Relaxed crystal structures

EuIr2 (Fd-3m), relaxed in PBE:
{"group": "Fd-3m", "origin": 2, "cell": {"a": 7.653}, "sites": [["Eu", "8a", 0.125, 0.125, 0.125], ["Ir", "16d", 0.5, 0.5, 0.5]]}

Hf2Ir6B (Fm-3m), relaxed in PBE:
{"group": "Fm-3m", "cell": {"a": 8.097}, "sites": [["Hf", "8c", 0.25, 0.25, 0.25], ["Ir", "24e", 0.2578, 0, 0], ["B", "4a", 0, 0, 0]]}

Ta2Ir6B (Fm-3m), relaxed in PBE:
{"group": "Fm-3m", "cell": {"a": 8.03}, "sites": [["Ta", "8c", 0.25, 0.25, 0.25], ["Ir", "24e", 0.2584, 0, 0], ["B", "4a", 0, 0, 0]]}

Ti2Ir6B (Fm-3m), relaxed in PBE:
{"group": "Fm-3m", "cell": {"a": 7.946}, "sites": [["Ti", "8c", 0.25, 0.25, 0.25], ["Ir", "24e", 0.2589, 0, 0], ["B", "4a", 0, 0, 0]]}

IrB (I41md), relaxed in PBE:
{"group": "I4_1md", "cell": {"a": 2.854, "c": 10.547}, "sites": [["Ir", "4a", 0, 0, 0], ["B", "4a", 0, 0, 0.4118]]}

Ta2Ir7B (Cm), relaxed in PBE:
{"group": "Cm", "cell": {"a": 5.577, "b": 5.56, "c": 18.444, "beta": 94.27}, "sites": [["Ta", "2a", 0.0267, 0, 0.1067], ["Ta", "2a", 0.0789, 0, 0.32], ["Ta", "2a", 0.131, 0, 0.5321], ["Ta", "2a", 0.1832, 0, 0.7437], ["Ir", "2a", 0.5265, 0, 0.1089], ["Ir", "2a", 0.5792, 0, 0.3214], ["Ir", "2a", 0.6319, 0, 0.534], ["Ir", "2a", 0.6844, 0, 0.7459], ["Ir", "4b", 0.2505, 0.2502, 0.003], ["Ir", "4b", 0.3028, 0.2499, 0.2152], ["Ir", "4b", 0.3554, 0.25, 0.4279], ["Ir", "4b", 0.4082, 0.25, 0.6412], ["Ir", "4b", 0.4603, 0.2507, 0.859], ["B", "2a", 0.2288, 0, 0.9132], ["B", "2a", 0.7173, 0, 0.9131]]}

Ta3Ir15B2 (Cm), relaxed in PBE:
{"group": "Cm", "cell": {"a": 5.559, "b": 5.547, "c": 18.411, "beta": 94.24}, "sites": [["Ta", "2a", 0.0267, 0, 0.105], ["Ta", "2a", 0.0789, 0, 0.3192], ["Ta", "2a", 0.131, 0, 0.5329], ["Ir", "2a", 0.1828, 0, 0.7457], ["Ir", "2a", 0.5272, 0, 0.1067], ["Ir", "2a", 0.579, 0, 0.32], ["Ir", "2a", 0.6316, 0, 0.533], ["Ir", "2a", 0.6831, 0, 0.7415], ["Ir", "4b", 0.251, 0.25, 0.0007], ["Ir", "4b", 0.3031, 0.25, 0.2135], ["Ir", "4b", 0.3551, 0.25, 0.4266], ["Ir", "4b", 0.4074, 0.2488, 0.6404], ["Ir", "4b", 0.4614, 0.2507, 0.8573], ["B", "2a", 0.2287, 0, 0.9104], ["B", "2a", 0.72, 0, 0.9104]]}

Ta3Ir13 (P4/mmm), relaxed in PBE:
{"group": "P4/mmm", "cell": {"a": 3.909, "c": 15.67}, "sites": [["Ir", "1a", 0, 0, 0], ["Ir", "1c", 0.5, 0.5, 0], ["Ta", "2g", 0, 0, 0.2491], ["Ir", "2h", 0.5, 0.5, 0.2493], ["Ta", "1b", 0, 0, 0.5], ["Ir", "1d", 0.5, 0.5, 0.5], ["Ir", "4i", 0, 0.5, 0.1238], ["Ir", "4i", 0, 0.5, 0.3746]]}

Ta2Ir7B (C2/m), relaxed in PBE:
{"group": "C2/m", "cell": {"a": 5.583, "b": 5.568, "c": 18.428, "beta": 95.15}, "sites": [["Ir", "4e", 0.25, 0.25, 0], ["Ta", "4i", 0.0314, 0, 0.1058], ["Ir", "4i", 0.5315, 0, 0.1066], ["Ir", "8j", 0.3134, 0.2498, 0.2135], ["Ta", "4i", 0.0937, 0, 0.3169], ["Ir", "4i", 0.5954, 0, 0.3203], ["Ir", "8j", 0.3755, 0.2502, 0.4278], ["B", "4i", 0.1496, 0, 0.4773]]}
